Relaxed structures from a DFT study of P on Si's site next to Ti on Si's site in Si3N4 (P63/m)

They can include metastable forms, forms that only their symmetry keeps from distorting, and reference structures, such as a clean host or a free molecule. Many lattices were held, and may come from another functional. Learned potentials proposed many of the starting structures, and made any amorphous part.

A supercell with the defect (48 N, 1 P, 34 Si and 1 Ti atoms, charge +1), relaxed in r2SCAN:
84
Lattice="3.8027 -6.5865 -5.8122 3.8027 6.5865 -5.8122 7.6055 0 5.8122" pbc="T T T"
N 6.224 -1.976 -9.441
N 6.588 2.178 -9.447
N 10.015 -0.118 -9.285
Si 5.388 -1.525 -7.992
Si 7.365 2.68 -7.987
Si 10.033 -1.156 -7.933
Si 7.819 -2.657 -6.528
N 6.224 -1.978 -6.537
N 10.003 -0.204 -6.5
Si 5.18 1.149 -6.544
Si 9.817 1.517 -6.53
N 6.58 2.178 -6.535
N 5.179 -4.677 -5.106
Si 3.595 -3.94 -5.099
N 3.81 -2.219 -5.081
N 8.621 -2.156 -5.076
N 11.414 -2.203 -5.086
Si 5.392 -1.519 -5.091
Si 13.005 -1.522 -5.088
Si 10.036 -1.152 -5.061
N 5.198 0.204 -5.088
N 12.822 0.203 -5.088
N 8.992 1.926 -5.074
Si 7.417 2.624 -5.08
N 7.696 4.313 -5.089
N 4.778 4.384 -5.077
Ti 6.275 5.518 -5.082
Si 6.011 -5.008 -3.597
N 7.602 -4.359 -3.634
N 10.376 -4.422 -3.647
Si 7.815 -2.65 -3.632
N 6.21 -1.972 -3.629
N 10.024 -0.204 -3.614
Si 12.793 1.145 -3.634
Si 5.188 1.155 -3.637
Si 9.828 1.512 -3.624
N 3.796 2.178 -3.629
N 6.59 2.165 -3.632
N 11.421 2.202 -3.625
Si 3.998 3.903 -3.612
N 5.168 -4.53 -2.154
Si 11.171 -3.902 -2.196
N 8.624 -2.161 -2.183
N 11.4 -2.194 -2.174
N 3.733 -2.14 -2.195
Si 5.394 -1.494 -2.182
P 2.409 -1.143 -2.245
Si 10.031 -1.15 -2.175
N 5.203 0.215 -2.183
N 12.822 0.201 -2.181
N 8.984 1.97 -2.18
Si 7.397 2.668 -2.18
N 4.825 4.408 -2.169
N 7.61 4.386 -2.178
Si 9.198 5.074 -2.184
N 2.398 -0.153 -0.97
Si 2.21 1.579 -0.789
N 11.413 2.2 -0.754
Si 8.982 -5.437 -0.73
N 7.603 -4.391 -0.733
N 10.386 -4.417 -0.737
Si 7.815 -2.68 -0.747
N 6.236 -1.953 -0.741
N 10.015 -0.204 -0.721
Si 5.176 1.163 -0.731
Si 9.818 1.52 -0.734
N 3.803 2.212 -0.728
N 6.587 2.163 -0.727
Si 11.615 3.908 -0.724
N 10.046 4.627 -0.74
N 8.627 -2.182 0.706
Si 5.433 -1.523 0.728
Si 10.036 -1.189 0.691
N 5.129 0.194 0.721
N 8.978 1.951 0.72
Si 7.391 2.669 0.722
Si 7.83 -2.679 2.152
N 6.269 -1.943 2.186
N 9.981 -0.246 2.179
Si 5.158 1.161 2.18
Si 9.807 1.532 2.17
N 8.683 -2.146 3.615
N 5.203 0.208 3.627
N 8.964 2.013 3.595

A supercell with the defect (48 N, 1 P, 34 Si and 1 Ti atoms, charge +1), relaxed in HSE06:
84
Lattice="3.8027 -6.5865 -5.8122 3.8027 6.5865 -5.8122 7.6055 0 5.8122" pbc="T T T"
N 6.224 -1.977 -9.442
N 6.587 2.179 -9.449
N 10.011 -0.12 -9.293
Si 5.388 -1.526 -7.993
Si 7.364 2.682 -7.988
Si 10.033 -1.154 -7.934
Si 7.821 -2.659 -6.528
N 6.225 -1.98 -6.538
N 10.001 -0.202 -6.502
Si 5.18 1.148 -6.544
Si 9.817 1.52 -6.53
N 6.579 2.179 -6.536
N 5.18 -4.674 -5.105
Si 3.595 -3.938 -5.1
N 3.81 -2.218 -5.081
N 8.623 -2.158 -5.076
N 11.414 -2.202 -5.087
Si 5.393 -1.52 -5.092
Si 13.005 -1.523 -5.089
Si 10.037 -1.151 -5.062
N 5.2 0.203 -5.088
N 12.823 0.203 -5.087
N 8.992 1.93 -5.074
Si 7.417 2.626 -5.081
N 7.692 4.318 -5.089
N 4.779 4.386 -5.077
Ti 6.271 5.513 -5.08
Si 6.011 -5.006 -3.597
N 7.603 -4.36 -3.633
N 10.375 -4.42 -3.648
Si 7.817 -2.652 -3.631
N 6.21 -1.974 -3.63
N 2.375 -0.246 -3.631
N 10.022 -0.203 -3.616
Si 12.793 1.145 -3.634
Si 5.188 1.154 -3.637
Si 9.829 1.515 -3.623
N 3.796 2.177 -3.628
N 6.59 2.166 -3.633
N 11.422 2.202 -3.624
Si 3.998 3.901 -3.611
N 5.167 -4.531 -2.154
Si 11.17 -3.9 -2.197
N 8.626 -2.162 -2.182
N 11.4 -2.193 -2.174
N 3.731 -2.138 -2.197
Si 5.393 -1.496 -2.183
P 2.409 -1.142 -2.244
Si 10.032 -1.149 -2.176
N 5.205 0.213 -2.182
N 12.822 0.2 -2.18
N 8.984 1.971 -2.179
Si 7.396 2.67 -2.18
N 4.825 4.407 -2.169
N 7.609 4.387 -2.179
Si 9.197 5.072 -2.185
N 2.395 -0.156 -0.963
Si 2.21 1.58 -0.788
N 11.413 2.2 -0.754
Si 8.981 -5.437 -0.73
N 7.603 -4.392 -0.733
N 10.385 -4.416 -0.738
Si 7.816 -2.681 -0.746
N 6.235 -1.957 -0.742
N 10.015 -0.203 -0.721
Si 5.177 1.162 -0.73
Si 9.819 1.521 -0.733
N 3.804 2.21 -0.728
N 6.587 2.165 -0.728
Si 11.615 3.907 -0.723
N 10.045 4.625 -0.74
N 8.627 -2.181 0.707
Si 5.433 -1.525 0.727
Si 10.037 -1.188 0.692
N 5.135 0.194 0.722
N 8.978 1.952 0.721
Si 7.391 2.671 0.722
Si 7.831 -2.68 2.154
N 6.268 -1.947 2.185
Si 5.159 1.16 2.181
Si 9.806 1.533 2.171
N 8.683 -2.144 3.617
N 5.204 0.207 3.628
N 8.964 2.012 3.596

A supercell with the defect (48 N, 1 P, 34 Si and 1 Ti atoms, charge +1), relaxed in PBEsol:
84
Lattice="3.8027 -6.5865 -5.8122 3.8027 6.5865 -5.8122 7.6055 0 5.8122" pbc="T T T"
N 6.237 -1.987 -9.443
N 6.572 2.176 -9.447
N 10.02 -0.105 -9.286
Si 5.395 -1.542 -7.993
Si 7.346 2.684 -7.987
Si 10.046 -1.145 -7.933
Si 7.837 -2.661 -6.528
N 6.233 -1.994 -6.537
N 10.008 -0.19 -6.5
Si 5.17 1.135 -6.545
Si 9.81 1.532 -6.532
N 6.563 2.178 -6.535
N 5.167 -4.671 -5.105
Si 3.578 -3.938 -5.099
N 3.811 -2.22 -5.079
N 8.636 -2.153 -5.076
N 11.415 -2.204 -5.086
Si 5.399 -1.535 -5.091
Si 13.013 -1.538 -5.088
Si 10.047 -1.139 -5.06
N 5.194 0.189 -5.089
N 12.818 0.189 -5.088
N 8.98 1.936 -5.074
Si 7.399 2.628 -5.08
N 7.686 4.317 -5.088
N 4.805 4.397 -5.077
Ti 6.29 5.543 -5.083
Si 6.003 -4.991 -3.596
N 7.602 -4.359 -3.635
N 10.361 -4.427 -3.648
Si 7.831 -2.652 -3.631
N 6.218 -1.987 -3.63
N 2.381 -0.231 -3.634
N 10.03 -0.19 -3.614
Si 5.179 1.141 -3.637
Si 12.783 1.131 -3.634
Si 9.822 1.528 -3.624
N 3.798 2.179 -3.63
N 6.575 2.163 -3.631
N 11.42 2.202 -3.625
Si 4.02 3.902 -3.614
N 5.158 -4.515 -2.153
Si 11.152 -3.9 -2.197
N 8.639 -2.158 -2.182
N 11.4 -2.195 -2.174
N 3.734 -2.141 -2.197
Si 5.398 -1.513 -2.182
P 2.418 -1.132 -2.247
Si 10.042 -1.136 -2.174
N 5.198 0.199 -2.183
N 12.819 0.186 -2.181
N 8.975 1.981 -2.18
Si 7.381 2.669 -2.179
N 4.841 4.409 -2.169
N 7.612 4.384 -2.176
Si 9.205 5.058 -2.183
N 2.401 -0.14 -0.968
Si 2.202 1.595 -0.788
N 11.415 2.202 -0.754
Si 8.97 -5.45 -0.73
N 7.602 -4.391 -0.734
N 10.37 -4.42 -0.737
Si 7.83 -2.681 -0.746
N 6.243 -1.965 -0.739
N 10.023 -0.187 -0.721
Si 5.165 1.148 -0.732
Si 9.814 1.538 -0.734
N 3.804 2.21 -0.728
N 6.573 2.157 -0.726
Si 11.638 3.91 -0.724
N 10.059 4.617 -0.738
N 8.641 -2.177 0.706
Si 5.434 -1.539 0.729
Si 10.048 -1.175 0.691
N 5.114 0.179 0.721
N 8.969 1.962 0.719
Si 7.376 2.671 0.723
Si 7.846 -2.681 2.153
N 6.278 -1.953 2.186
Si 5.146 1.147 2.18
Si 9.802 1.547 2.17
N 8.695 -2.143 3.614
N 5.196 0.193 3.628
N 8.953 2.024 3.594

A supercell with the defect (48 N, 1 P, 34 Si and 1 Ti atoms, charge +1), relaxed in RPBE:
84
Lattice="3.8027 -6.5865 -5.8122 3.8027 6.5865 -5.8122 7.6055 0 5.8122" pbc="T T T"
N 6.236 -1.982 -9.443
N 6.577 2.173 -9.447
N 10.012 -0.105 -9.281
Si 5.395 -1.538 -7.993
Si 7.349 2.682 -7.986
Si 10.042 -1.146 -7.931
Si 7.834 -2.658 -6.528
N 6.233 -1.988 -6.537
N 10.004 -0.192 -6.499
Si 5.173 1.136 -6.545
Si 9.81 1.529 -6.531
N 6.568 2.174 -6.534
N 5.167 -4.677 -5.104
Si 3.581 -3.941 -5.099
N 3.811 -2.221 -5.08
N 11.414 -2.204 -5.086
N 8.631 -2.149 -5.077
Si 5.399 -1.531 -5.091
Si 13.012 -1.535 -5.089
Si 10.044 -1.141 -5.06
N 5.198 0.192 -5.089
N 12.822 0.191 -5.088
N 8.981 1.928 -5.073
Si 7.403 2.624 -5.079
N 7.694 4.312 -5.088
N 4.797 4.395 -5.077
Ti 6.289 5.539 -5.081
Si 6.003 -4.992 -3.595
N 7.602 -4.358 -3.635
Si 7.829 -2.65 -3.632
N 6.219 -1.981 -3.63
N 10.027 -0.193 -3.614
Si 5.181 1.143 -3.637
Si 12.786 1.133 -3.634
Si 9.822 1.524 -3.624
N 3.797 2.178 -3.63
N 6.579 2.16 -3.631
N 11.42 2.201 -3.625
Si 4.015 3.902 -3.614
N 5.159 -4.516 -2.151
Si 11.154 -3.902 -2.198
N 8.635 -2.155 -2.183
N 11.4 -2.195 -2.174
N 3.735 -2.141 -2.194
Si 5.399 -1.509 -2.182
P 2.414 -1.131 -2.247
Si 10.039 -1.138 -2.175
N 5.203 0.202 -2.183
N 12.823 0.188 -2.181
N 8.975 1.977 -2.181
Si 7.384 2.668 -2.179
N 4.837 4.412 -2.169
N 7.611 4.385 -2.178
Si 9.204 5.061 -2.184
N 2.394 -0.138 -0.968
Si 2.202 1.595 -0.788
N 11.414 2.201 -0.754
Si 8.973 -5.448 -0.73
N 7.602 -4.391 -0.734
N 10.375 -4.423 -0.738
Si 7.828 -2.68 -0.746
N 6.247 -1.957 -0.74
N 10.018 -0.191 -0.721
Si 5.168 1.15 -0.731
Si 9.813 1.533 -0.734
N 3.804 2.212 -0.727
N 6.578 2.154 -0.726
Si 11.632 3.909 -0.723
N 10.057 4.622 -0.739
N 8.638 -2.177 0.706
Si 5.438 -1.536 0.729
Si 10.045 -1.177 0.69
N 5.116 0.181 0.721
N 8.969 1.958 0.719
Si 7.378 2.669 0.722
Si 7.843 -2.681 2.152
N 6.281 -1.945 2.186
N 9.98 -0.232 2.174
Si 5.148 1.149 2.18
Si 9.801 1.545 2.169
N 6.562 2.156 2.163
N 8.689 -2.144 3.615
N 5.201 0.196 3.628
N 8.954 2.022 3.593
